Relaxed structures: Fm-3m Ag(111) on P63/mmc GaSe(0001)

7 cells of Ag(111) on 4 of GaSe(0001), with [3-1-2] along [11-20]; the film is strained by −1.6% and −1.6% in the plane and +1.4% along its normal. The learned potential PET-MAD placed the film on the substrate, for up to three pairs of terminations. DFT then relaxed up to 6 Å on each side of the interface, with the rest of the substrate held and the rest of the film rigid, and the same atoms of each slab alone.

The interface (Ag35Ga24Se24), relaxed in r2SCAN+rVV10:
83
Lattice="7.515 0 0 -3.7575 6.5082 0 0 0 48" pbc="T T F"
Se -0.001 2.173 7.393
Se 3.756 2.173 7.393
Se -1.88 5.427 7.393
Se 1.878 5.427 7.393
Ga 1.877 1.087 8.556
Ga 5.634 1.087 8.556
Ga -0.002 4.341 8.556
Ga 3.755 4.341 8.556
Ga 1.88 1.084 10.997
Ga 5.637 1.084 10.997
Ga 0.001 4.339 10.997
Ga 3.759 4.339 10.997
Se 0 2.169 12.159
Se 3.758 2.169 12.159
Se -1.879 5.423 12.159
Se 1.879 5.423 12.159
Se 1.879 1.085 15.418
Se 5.636 1.085 15.418
Se 0 4.339 15.418
Se 3.757 4.339 15.418
Ga 0 2.169 16.578
Ga 3.758 2.169 16.578
Ga -1.879 5.423 16.578
Ga 1.879 5.423 16.578
Ga 0 2.169 19.011
Ga 3.758 2.169 19.011
Ga -1.879 5.423 19.011
Ga 1.879 5.423 19.011
Se 1.879 1.085 20.17
Se 5.636 1.085 20.17
Se 0 4.339 20.17
Se 3.757 4.339 20.17
Se 0 2.169 23.43
Se 3.758 2.169 23.43
Se -1.879 5.423 23.43
Se 1.879 5.423 23.43
Ga 1.88 1.084 24.588
Ga 5.637 1.087 24.588
Ga 0 4.339 24.582
Ga 3.756 4.338 24.588
Ga 1.886 1.086 27.025
Ga 5.635 1.091 27.025
Ga 0.002 4.339 27.012
Ga 3.755 4.334 27.026
Se 0.011 2.175 28.203
Se 3.76 2.169 28.22
Se -1.877 5.413 28.198
Se 1.871 5.43 28.202
Ag 0.528 2.857 31.047
Ag -1.617 4.73 31.045
Ag 1.077 5.649 31.048
Ag -0.003 0.074 31.094
Ag 2.685 1.005 31.088
Ag 5.36 1.937 31.088
Ag 3.214 3.789 31.093
Ag 5.897 0.385 33.45
Ag 1.068 1.321 33.45
Ag -1.08 3.182 33.434
Ag 1.599 4.103 33.438
Ag 4.291 5.035 33.45
Ag -0.538 5.963 33.435
Ag 3.752 2.247 33.466
Ag 4.286 0.683 35.815
Ag -0.545 1.613 35.815
Ag 2.139 2.543 35.815
Ag 4.823 3.472 35.815
Ag -0.008 4.402 35.815
Ag 2.676 5.332 35.815
Ag -2.155 6.262 35.815
Ag -0.003 0.062 38.197
Ag 2.68 0.992 38.197
Ag 5.365 1.922 38.197
Ag 0.533 2.852 38.197
Ag 3.217 3.781 38.197
Ag -1.614 4.711 38.197
Ag 1.07 5.641 38.197
Ag 5.899 0.374 40.592
Ag 1.068 1.303 40.592
Ag 3.752 2.233 40.592
Ag -1.079 3.163 40.592
Ag 1.605 4.093 40.592
Ag 4.289 5.022 40.592
Ag -0.542 5.952 40.592

The strained slab of Fm-3m Ag(111) alone (Ag35), relaxed in r2SCAN+rVV10:
35
Lattice="7.515 0 0 -3.7575 6.5082 0 0 0 23.04" pbc="T T F"
Ag -0.009 0.07 6.742
Ag 2.676 1 6.744
Ag 5.361 1.931 6.745
Ag 0.531 2.859 6.743
Ag 3.213 3.789 6.747
Ag -1.617 4.72 6.745
Ag 1.065 5.651 6.741
Ag 5.899 0.383 9.144
Ag 1.067 1.315 9.145
Ag 3.751 2.244 9.144
Ag -1.08 3.174 9.143
Ag 1.604 4.104 9.146
Ag 4.288 5.033 9.146
Ag -0.544 5.963 9.143
Ag 4.29 0.694 11.522
Ag -0.542 1.624 11.522
Ag 2.142 2.554 11.522
Ag 4.826 3.483 11.522
Ag -0.005 4.413 11.522
Ag 2.679 5.343 11.522
Ag -2.152 6.272 11.522
Ag 0 0.073 13.904
Ag 2.684 1.003 13.904
Ag 5.368 1.933 13.904
Ag 0.537 2.862 13.904
Ag 3.221 3.792 13.904
Ag -1.61 4.722 13.904
Ag 1.074 5.651 13.904
Ag 5.903 0.384 16.299
Ag 1.072 1.314 16.299
Ag 3.755 2.244 16.299
Ag -1.076 3.174 16.299
Ag 1.608 4.103 16.299
Ag 4.292 5.033 16.299
Ag -0.539 5.963 16.299
